Relaxed surfaces of AlCo2Ge2 (P-3m1)

Miller indices refer to the conventional cell with roughly a = 4.0 Å, c = 4.9 Å. A slab's termination, or an adsorbate's site, needn't be the most stable one. Unless it was free, the lattice is the bulk crystal's, which may come from another functional.

A (0001) slab with CO2H added as an adsorbate (Al6CCo12Ge12HO2), relaxed in RPBE with the first 15 atoms held:
34
Lattice="0 7.1247 0 -6.1702 3.5623 0 0 0 22.1299" pbc="T T F"
Ge -4.113 2.375 5.791
Ge 0 2.375 5.791
Ge -2.057 5.937 5.791
Co -2.057 1.187 6.639
Co -4.113 4.75 6.639
Co 0 4.75 6.639
Al 0 0 7.304
Al -2.057 3.562 7.304
Al -4.113 7.125 7.304
Co -4.113 2.375 8.212
Co 0 2.375 8.212
Co -2.057 5.937 8.212
Ge -2.057 1.187 9.018
Ge -4.113 4.75 9.018
Ge 0 4.75 9.018
Ge -6.152 5.936 10.587
Ge -2.05 5.956 10.587
Ge -4.128 9.493 10.628
Co -4.118 4.73 11.416
Co -2.078 8.322 11.415
Co -6.137 8.333 11.472
Al -2.093 3.543 12.131
Al -4.117 7.182 12.295
Al -6.124 10.658 12.296
Co -2.057 5.931 12.95
Co -0.008 2.382 12.95
Co -4.005 2.439 13.172
Ge -1.923 1.128 13.807
Ge -4.099 4.9 13.809
Ge -0.328 4.563 13.859
C -4.391 9.345 15.018
O -5.439 8.741 15.475
O -3.587 2.684 16.018
H -4.013 2.438 16.868

A (0001) slab with CO2H added as an adsorbate (Al6CCo12Ge12HO2), relaxed in RPBE with the first 15 atoms held:
34
Lattice="0 7.1247 0 -6.1702 3.5623 0 0 0 22.1299" pbc="T T F"
Ge -4.113 2.375 5.791
Ge 0 2.375 5.791
Ge -2.057 5.937 5.791
Co -2.057 1.187 6.639
Co -4.113 4.75 6.639
Co 0 4.75 6.639
Al 0 0 7.304
Al -2.057 3.562 7.304
Al -4.113 7.125 7.304
Co -4.113 2.375 8.212
Co 0 2.375 8.212
Co -2.057 5.937 8.212
Ge -2.057 1.187 9.018
Ge -4.113 4.75 9.018
Ge 0 4.75 9.018
Ge -4.11 2.373 10.594
Ge 0 2.368 10.648
Ge -2.06 5.935 10.594
Co -2.021 1.206 11.43
Co 0 4.704 11.408
Co -4.149 4.769 11.43
Al 0 0.04 12.282
Al -2.014 3.535 12.286
Al -4.156 7.097 12.286
Co -2.047 5.936 12.952
Co -4.123 9.499 12.952
Co 0 2.345 13.29
Ge -3.97 4.68 13.829
Ge 0 4.885 13.806
Ge -2.2 8.243 13.829
C 0 2.135 15.272
O 0 1.109 15.946
O 0 3.352 15.964
H 0 3.131 16.923

A (0001) slab with CO2H added as an adsorbate (Al6CCo12Ge12HO2), relaxed in RPBE with the first 15 atoms held:
34
Lattice="0 7.1247 0 -6.1702 3.5623 0 0 0 22.1299" pbc="T T F"
Ge -4.113 2.375 5.791
Ge 0 2.375 5.791
Ge -2.057 5.937 5.791
Co -2.057 1.187 6.639
Co -4.113 4.75 6.639
Co 0 4.75 6.639
Al 0 0 7.304
Al -2.057 3.562 7.304
Al -4.113 7.125 7.304
Co -4.113 2.375 8.212
Co 0 2.375 8.212
Co -2.057 5.937 8.212
Ge -2.057 1.187 9.018
Ge -4.113 4.75 9.018
Ge 0 4.75 9.018
Ge -4.12 2.379 10.607
Ge -0.009 2.382 10.604
Ge -2.061 5.945 10.608
Co -4.123 4.759 11.416
Co -0.007 4.761 11.409
Co -2.068 8.317 11.409
Al -2.056 3.565 12.353
Al -4.12 7.134 12.367
Al -0.01 7.129 12.368
Co 0 2.377 12.949
Co -4.118 2.389 12.957
Co -2.068 5.938 12.958
Ge -2.059 1.205 13.853
Ge -4.098 4.739 13.93
Ge -0.012 4.745 13.853
O -4.325 4.893 15.843
O -2.409 3.729 16.32
C -3.411 4.346 16.649
H -3.685 4.529 17.712

A (0001) slab with CO2H added as an adsorbate (Al6CCo12Ge12HO2), relaxed in RPBE with the first 15 atoms held:
34
Lattice="0 7.1247 0 -6.1702 3.5623 0 0 0 22.1299" pbc="T T F"
Ge -4.113 2.375 5.791
Ge 0 2.375 5.791
Ge -2.057 5.937 5.791
Co -2.057 1.187 6.639
Co -4.113 4.75 6.639
Co 0 4.75 6.639
Al 0 0 7.304
Al -2.057 3.562 7.304
Al -4.113 7.125 7.304
Co -4.113 2.375 8.212
Co 0 2.375 8.212
Co -2.057 5.937 8.212
Ge -2.057 1.187 9.018
Ge -4.113 4.75 9.018
Ge 0 4.75 9.018
Ge -0.006 2.387 10.585
Ge -2.077 5.953 10.643
Ge -4.125 9.502 10.584
Co -4.101 4.78 11.435
Co -0.055 4.784 11.399
Co -2.072 8.293 11.438
Al -2.082 3.609 12.242
Al -0.05 7.126 12.249
Al -4.06 7.097 12.317
Co -0.004 2.41 12.933
Co -4.146 9.488 12.931
Co -2.013 5.911 13.154
Ge -2.061 1.423 13.838
Ge -4.31 4.642 13.835
Ge -6.031 8.231 13.81
O -2.143 6.002 15.221
O -0.241 4.894 15.818
C -1.325 5.53 16.062
H -1.564 5.676 17.132

A (0001) slab with CO2H added as an adsorbate (Al6CCo12Ge12HO2), relaxed in RPBE with the first 15 atoms held:
34
Lattice="0 7.1247 0 -6.1702 3.5623 0 0 0 22.1299" pbc="T T F"
Ge -4.113 2.375 5.791
Ge 0 2.375 5.791
Ge -2.057 5.937 5.791
Co -2.057 1.187 6.639
Co -4.113 4.75 6.639
Co 0 4.75 6.639
Al 0 0 7.304
Al -2.057 3.562 7.304
Al -4.113 7.125 7.304
Co -4.113 2.375 8.212
Co 0 2.375 8.212
Co -2.057 5.937 8.212
Ge -2.057 1.187 9.018
Ge -4.113 4.75 9.018
Ge 0 4.75 9.018
Ge 0 2.417 10.62
Ge -2.066 5.931 10.587
Ge -4.104 9.493 10.587
Co -2.034 1.216 11.413
Co -4.136 4.779 11.413
Co 0 4.742 11.496
Al 0 0.048 12.095
Al -2.034 3.565 12.268
Al -4.136 7.127 12.268
Co -4.12 2.385 12.956
Co -2.05 5.947 12.956
Co 0 2.272 13.061
Ge -4.031 4.672 13.812
Ge -2.139 8.234 13.812
Ge 0 5.202 13.915
O 0 3.339 14.804
C 0 2.978 16.104
O 0 1.826 16.492
H 0 3.857 16.78
